Relaxed structures: amorphous Mg46Si38Sc16 oxide

A learned potential made each cell by melting and quenching, and set its density. DFT then relaxed only the atoms.

A cell of the glass (Mg15O48Sc6Si12), relaxed in r2SCAN:
81
Lattice="9.9494 0 0 0 9.9494 0 0 0 9.9494" pbc="T T T"
O 6.57 1.879 0.07
O 9.765 4.45 0.282
O 4.222 8.144 0.337
O 6.651 7.16 0.774
O 0.309 2.114 0.961
O 9.389 7.257 1.122
O 7.769 0.008 1.173
O 6.905 4.597 1.298
O 1.894 8.541 1.344
O 3.084 1.983 1.425
Si 6.742 1.193 1.501
Sc 1.36 0.699 1.927
O 5.285 0.579 2.019
Mg 7.885 8.236 2.015
Si 0.638 7.787 2.063
Mg 3.964 8.701 2.209
Mg 0.322 3.608 2.26
Mg 5.404 5.915 2.586
Si 4.021 1.484 2.662
O 7.213 2.286 2.67
Si 7.323 3.974 2.766
O 1.112 6.456 2.917
O 0.045 9.042 2.954
O 3.065 0.25 3.23
O 8.824 4.387 3.189
O 5.285 7.746 3.282
O 0.859 2.143 3.527
O 3.569 5.418 3.532
O 4.683 2.441 3.708
O 7.771 7.119 3.731
O 6.232 4.591 3.76
Si 2.293 6.237 4.093
O 7.119 9.501 4.102
Si 6.517 8.007 4.329
Mg 6.521 1.367 4.574
Mg 9.209 5.911 4.583
O 2.611 7.697 4.701
Mg 9.056 9.317 4.736
Mg 4.627 4.099 4.823
Si 0.278 1.834 5.004
O 8.655 1.417 5.095
Mg 2.906 9.584 5.234
O 1.423 5.472 5.257
O 1.084 0.514 5.656
O 4.71 0.509 5.669
O 6.184 7.756 5.896
O 8.207 4.96 5.951
O 9.446 7.783 5.958
O 0.372 2.914 6.222
O 3.541 2.964 6.179
O 6.245 2.413 6.328
Si 4.672 1.872 6.633
O 5.186 5.062 6.573
Mg 2.054 7.107 6.603
Mg 1.929 4.037 6.738
Sc 8.106 3.266 6.853
Sc 6.936 6.073 6.948
Mg 5.103 9.075 7.065
O 3.204 8.641 7.224
O 2.82 5.613 7.629
Si 9.399 8.026 7.575
Sc 0.691 1.06 7.7
O 9.086 9.612 7.893
Si 4.342 5.249 7.957
O 4.428 1.329 8.111
O 0.909 7.667 8.182
O 8.293 7.049 8.265
O 7.446 4.546 8.421
O 5.286 6.531 8.541
O 9.044 2.228 8.563
O 1.504 3.015 8.628
O 6.215 8.969 8.702
Mg 7.651 0.373 9.106
O 4.4 4.068 9.071
Sc 2.491 8.604 9.093
O 1.804 0.465 9.219
Mg 3.269 2.278 9.361
Si 0.157 3.018 9.561
Mg 6.202 3.674 9.619
Si 5.642 7.762 9.602
Sc 8.28 5.835 9.947

A cell of the glass (Mg15O47Sc4Si13), relaxed in r2SCAN:
79
Lattice="9.8858 0 0 0 9.8858 0 0 0 9.8858" pbc="T T T"
Si 9.332 6.851 0.176
O 8.677 5.372 0.327
O 8.023 7.898 0.48
O 2.913 5.983 0.701
Mg 2.925 0.697 0.813
Mg 6.629 2.111 0.844
O 8.485 2.766 0.81
O 4.026 8.495 0.795
O 6.398 0.041 0.859
O 3.038 2.754 0.922
O 0.971 0.6 1.126
Si 8.805 4.215 1.461
O 0.372 7.256 1.46
Mg 2.29 4.387 1.797
Si 5.162 9.18 1.76
Sc 2.323 7.482 1.98
O 0.38 4.315 2.115
O 4.263 0.491 2.328
O 5.908 2.931 2.411
Mg 8.019 8.037 2.617
Si 0.563 0.296 2.659
O 7.782 4.671 2.68
Mg 4.148 2.308 2.775
O 6.005 8.255 2.772
O 8.91 9.748 2.889
O 1.714 9.206 3.248
O 2.041 6.048 3.423
O 0.544 1.676 3.605
O 2.672 3.361 3.608
Si 6.713 3.733 3.561
Mg 0.051 5.594 3.698
O 8.616 6.991 4.147
Mg 8.392 1.011 4.423
O 7.665 2.766 4.435
Si 1.311 2.901 4.37
O 3.614 7.763 4.396
O 5.716 4.47 4.586
Mg 5.548 8.129 4.701
O 4.603 1.739 4.761
O 0.339 4.046 4.916
Si 2.7 6.504 4.888
Mg 2.724 9.443 5.03
O 6.748 9.866 5.086
Mg 3.942 3.538 5.245
Si 5.453 0.774 5.698
O 3.608 5.431 5.655
O 1.915 2.255 5.769
Si 8.245 6.985 5.751
O 1.465 6.872 5.873
O 6.585 6.955 5.874
Mg 8.45 3.659 5.991
O 4.453 9.456 6.203
O 9.219 1.506 6.317
O 8.832 5.602 6.375
O 8.825 8.316 6.481
O 1.496 9.806 6.576
Sc 5.487 5.434 6.653
Si 0.91 1.405 6.795
O 6.218 1.436 7.011
Mg 7.79 9.874 7.046
O 4.42 3.364 7.155
Mg 0.741 5.525 7.24
O 6.913 3.956 7.271
Mg 0.832 8.16 7.286
Si 5.85 2.858 7.761
O 1.071 2.078 8.269
Sc 4.21 8.917 8.327
O 2.244 4.836 8.37
O 4.659 6.071 8.371
O 2.643 7.612 8.398
O 6.315 8.803 8.372
O 0.087 6.945 8.622
O 3.495 0.764 8.836
Sc 3.152 2.806 8.815
Si 3.128 6.116 8.934
O 8.393 0.304 8.996
O 5.541 2.669 9.298
Si 7.302 9.152 9.576
Mg 9.719 1.553 9.733

A cell of the glass (Mg15O48Sc6Si12), relaxed in r2SCAN:
81
Lattice="9.9494 0 0 0 9.9494 0 0 0 9.9494" pbc="T T T"
O 1.007 4.035 0.088
O 7.254 7.436 0.077
Si 9.631 3.07 0.223
O 3.454 7.3 0.377
O 3.185 1.641 0.451
Sc 2.25 5.508 0.598
O 0.153 1.604 0.841
O 8.477 3.522 1.246
O 6.284 5.295 1.158
O 8.467 9.351 1.437
Mg 4.853 6.878 1.644
Si 7.558 8.014 1.596
Mg 7.768 1.496 1.668
O 5.682 2.161 1.935
Sc 1.817 1.259 2.103
O 3.696 5.227 2.222
O 1.455 6.318 2.305
O 8.495 6.912 2.345
O 6.123 8.161 2.334
Mg 5.3 4.105 2.626
Mg 8.065 5.012 2.622
Mg 0.219 7.829 2.652
O 1.248 9.48 2.68
O 3.575 0.639 3.065
Si 4.955 1.491 3.288
Si 2.734 6.098 3.292
O 8.516 1.861 3.495
O 3.55 7.492 3.537
O 1.244 2.464 3.738
O 6.279 5.172 3.94
O 6.044 0.552 4.007
O 9.36 4.396 4.047
O 4.541 2.856 4.066
Mg 5.336 8.608 4.103
Si 9.631 2.797 4.192
Sc 2.419 9.178 4.351
O 2.335 5.24 4.581
O 0.652 7.566 4.595
Mg 2.802 3.355 4.747
Mg 7.647 0.939 5.039
Mg 0.473 5.644 5.19
O 8.386 9.071 5.27
Si 6.111 5.677 5.467
O 4.036 9.449 5.478
O 5.801 7.305 5.602
Si 9.856 8.529 5.699
O 9.363 2.43 5.807
O 0.989 9.725 5.868
O 7.535 5.536 6.248
O 4.956 4.906 6.379
O 3.014 2.948 6.582
Mg 7.524 7.731 6.596
O 6.864 1.543 6.895
Mg 4.764 2.036 6.907
O 9.492 7.546 6.937
O 0.328 4.82 7.013
Mg 0.184 1.122 7.073
Sc 4.597 8.649 7.112
Sc 8.438 3.882 7.16
O 6.517 9.039 7.692
O 2.95 7.821 7.752
Sc 1.758 3.638 7.886
Si 4.695 4.75 8.012
Si 7.267 0.489 8.144
O 8.867 0.126 8.168
O 4.097 0.54 8.235
O 1.587 1.616 8.283
Mg 9.741 6.251 8.306
O 5.223 3.288 8.457
O 9.231 2.819 8.606
O 3.186 4.92 8.635
O 5.601 5.964 8.648
O 8.137 5.27 8.895
Si 2.729 0.837 9.07
Si 2.407 7.871 9.241
O 1.092 6.946 9.523
O 6.869 1.049 9.613
O 1.89 9.421 9.582
Si 6.87 5.876 9.688
Mg 5.175 1.942 9.946
Mg 9.711 9.844 9.913

A cell of the glass (Mg15O48Sc6Si12), relaxed in r2SCAN:
81
Lattice="9.9494 0 0 0 9.9494 0 0 0 9.9494" pbc="T T T"
O 9.566 9.743 0.125
O 4.04 1.952 0.397
O 6.925 0.134 0.497
Mg 4.315 3.881 0.648
O 2.161 4.129 0.607
Mg 7.54 4.527 0.593
O 6.353 6.143 0.587
O 9.734 2.878 0.802
Mg 2.668 6.106 0.936
Si 8.363 9.646 1.213
Sc 5.004 9.594 1.385
Mg 9.672 6.671 1.498
Si 1.076 3.46 1.589
O 8.389 8.17 1.959
O 6.082 3.683 2.091
O 1.562 7.438 2.075
O 4.004 5.194 2.155
O 8.453 0.679 2.535
Mg 6.701 6.808 2.465
O 3.146 9.667 2.466
O 1.621 2.314 2.649
O 0.582 4.695 2.614
O 8.244 5.583 2.586
O 5.571 8.33 2.743
Mg 6.988 2.059 2.914
O 5.369 0.94 3.043
Si 5.046 4.482 3.15
Si 2.015 8.648 3.05
Mg 3.464 1.748 3.255
Si 9.14 4.615 3.495
O 8.614 3.106 3.682
O 0.763 9.472 3.682
Sc 0.08 1.555 3.868
Mg 8.728 8.997 3.899
O 5.807 5.635 4.033
O 4.37 3.376 4.127
Sc 4.75 9.317 4.288
O 2.949 8.057 4.368
O 9.473 5.138 5.036
O 8.582 0.579 5.217
O 3.534 0.923 5.199
O 8.257 7.532 5.191
O 0.918 7.209 5.531
O 0.816 2.185 5.649
Si 9.42 6.595 5.789
Mg 4.508 2.557 5.929
Sc 5.244 6.124 5.897
Si 2.448 7.517 5.852
O 5.447 8.206 5.869
O 3.253 6.18 6.296
Sc 2.013 0.89 6.541
Mg 9.52 3.542 6.633
Si 8.851 0.51 6.816
O 6.236 2.168 6.834
O 5.07 4.381 6.934
O 7.739 4.444 6.869
Mg 7.283 7.888 6.947
O 2.68 8.657 6.987
O 0.298 9.693 7.108
Si 6.484 3.682 7.449
O 9.157 6.692 7.416
O 7.6 9.664 7.545
O 3.232 2.539 7.654
O 8.899 1.873 7.773
O 0.858 4.692 7.775
Mg 2.962 4.676 7.785
Mg 4.523 8.582 7.752
O 5.849 6.93 7.968
O 4.7 0.462 8.412
Sc 6.658 1.196 8.594
Si 0.127 5.887 8.615
Mg 1.047 8.861 8.766
O 2.019 0.74 8.886
Si 3.495 1.477 8.914
O 6.562 3.343 9.08
O 1.214 6.948 9.238
O 4.049 5.478 9.338
Mg 0.154 1.578 9.399
Si 5.248 6.608 9.479
O 9.105 5.565 9.85
O 4.49 8.017 9.862

A cell of the glass (Mg15O47Sc4Si13), relaxed in r2SCAN:
79
Lattice="9.8858 0 0 0 9.8858 0 0 0 9.8858" pbc="T T T"
O 3.494 0.626 0.065
Mg 3.118 2.638 0.266
O 9.169 2.874 0.373
Mg 6.225 7.02 0.465
O 6.122 0.254 0.725
Sc 9.554 8.712 0.788
Si 2.335 9.568 0.838
O 2.735 6.159 1.116
O 1.043 0.577 1.183
O 5.403 5.442 1.232
O 8.011 7.309 1.439
Mg 5.965 3.585 1.707
Si 3.895 5.314 1.803
O 8.427 0.117 1.9
Mg 9.504 1.778 1.857
O 3.518 3.721 2.037
O 3.119 9.021 2.137
Si 6.864 0.464 2.155
O 6.852 2.039 2.574
O 0.381 7.654 2.626
Si 8.775 6.923 2.82
Mg 2.376 7.335 2.814
O 8.698 5.382 3.236
O 6.062 9.465 3.249
O 3.965 6.102 3.32
O 0.036 2.479 3.57
O 2.45 1.397 3.726
O 5.63 4.162 3.731
Sc 4.004 0.036 3.809
Mg 3.558 3.045 4.121
O 8.28 7.701 4.212
Mg 9.804 4.203 4.408
Mg 6.574 2.57 4.495
Si 4.883 5.366 4.502
Si 1.101 1.748 4.56
O 2.483 8.313 4.663
Mg 0.378 8.474 4.715
O 4.827 1.686 4.76
Mg 6.525 8.42 4.887
Mg 7.968 5.92 5.145
O 0.412 0.496 5.298
O 0.471 5.838 5.316
O 5.927 6.359 5.297
O 7.941 3.977 5.42
O 1.56 3.027 5.523
O 3.811 4.688 5.502
O 4.739 8.997 5.515
Si 3.263 8.518 6.117
Mg 4.551 1.025 6.629
O 7.244 1.84 6.556
O 0.649 8.072 6.697
O 7.44 8.658 6.672
O 2.822 0.024 6.844
Si 0.476 6.474 6.795
Si 7.727 3.364 6.901
Sc 2.477 4.047 7.115
O 8.707 6.353 7.141
O 3.491 7.324 7.144
Mg 0.934 0.053 7.201
Mg 5.102 6.27 7.221
O 4.068 2.711 7.497
O 6.434 4.064 7.648
O 9.098 3.526 7.717
O 1.429 5.714 7.844
Si 7.813 7.539 7.819
Sc 7.6 0.378 7.897
O 5.562 0.294 8.191
O 9.549 1.072 8.319
Si 5.022 3.664 8.403
O 4.088 5.016 8.401
O 6.542 6.802 8.418
O 1.603 2.928 8.79
Si 9.872 2.619 8.868
O 8.478 8.53 8.926
Mg 2.82 6.867 9.077
Si 4.932 9.686 9.595
O 5.156 2.99 9.848
O 4.623 8.131 9.772
O 1.636 8.423 9.791

A cell of the glass (Mg15O48Sc6Si12), relaxed in r2SCAN:
81
Lattice="9.9494 0 0 0 9.9494 0 0 0 9.9494" pbc="T T T"
Si 8.67 5.971 0.431
O 8.975 1.032 0.554
Sc 6.279 3.717 0.742
O 1.824 2.977 0.863
Mg 5.926 7.795 0.883
O 1.884 0.229 0.988
Si 3.427 2.897 1.005
O 4.304 4.288 1.039
O 2.442 7.617 1.056
O 4.488 9.297 1.074
O 7.756 7.102 1.157
O 6.493 1.817 1.259
Mg 3.642 6.087 1.399
O 9.68 5.337 1.468
Si 2.906 9.085 1.575
Mg 0.747 3.918 2.243
O 3.927 2.021 2.294
Sc 8.022 1.211 2.366
O 5.271 6.697 2.452
O 6.555 4.249 2.76
O 2.387 5.276 2.851
Mg 8.485 7.488 2.945
O 9.507 2.439 3.176
O 2.861 9.218 3.216
O 7.615 9.266 3.211
O 0.443 7.492 3.341
Si 6.071 5.696 3.418
Si 1.365 6.216 3.733
Sc 3.692 1.032 4.013
O 6.919 1.48 4.181
O 1.986 2.271 4.155
O 7.419 6.287 4.167
Si 0.441 1.879 4.431
O 0.465 5.035 4.37
Mg 1.397 8.795 4.499
O 5.182 9.457 4.48
Si 6.748 9.822 4.511
Mg 3.068 4.027 4.61
O 5.079 5.181 4.647
O 0.146 0.314 4.74
Sc 6.119 3.227 4.721
O 2.302 6.873 4.959
Mg 8.702 4.972 5.177
Mg 3.968 8.031 5.164
O 4.382 2.585 5.381
O 2.8 9.579 5.829
O 0.058 2.62 5.862
O 7.329 9.447 5.966
O 7.233 4.055 6.121
Mg 9.223 9.61 6.419
O 2.193 4.109 6.531
Mg 6.111 5.728 6.453
Mg 1.433 5.993 6.587
O 0.012 7.794 6.735
O 4.796 7.323 6.866
Si 1.173 2.936 7.028
O 9.425 5.335 7.026
O 2.343 1.761 7.347
Si 2.924 0.155 7.365
Mg 3.958 3.138 7.44
O 7.395 7.015 7.429
Mg 6.182 8.717 7.463
Si 8.974 6.81 7.573
O 4.747 4.908 7.707
O 4.48 0.147 7.867
Mg 8.338 3.715 7.963
O 9.256 0.482 8.135
Si 4.176 6.387 8.139
O 2.553 6.511 8.124
O 0.331 3.037 8.381
O 1.882 9.485 8.418
O 7.224 2.21 8.723
Si 8.043 0.859 9.127
O 9.515 6.84 9.166
O 6.898 9.597 9.235
Mg 1.52 7.736 9.261
O 4.056 2.342 9.503
Sc 0.928 1.244 9.574
O 4.792 6.833 9.558
O 7.739 4.816 9.658
Sc 5.226 0.753 9.817
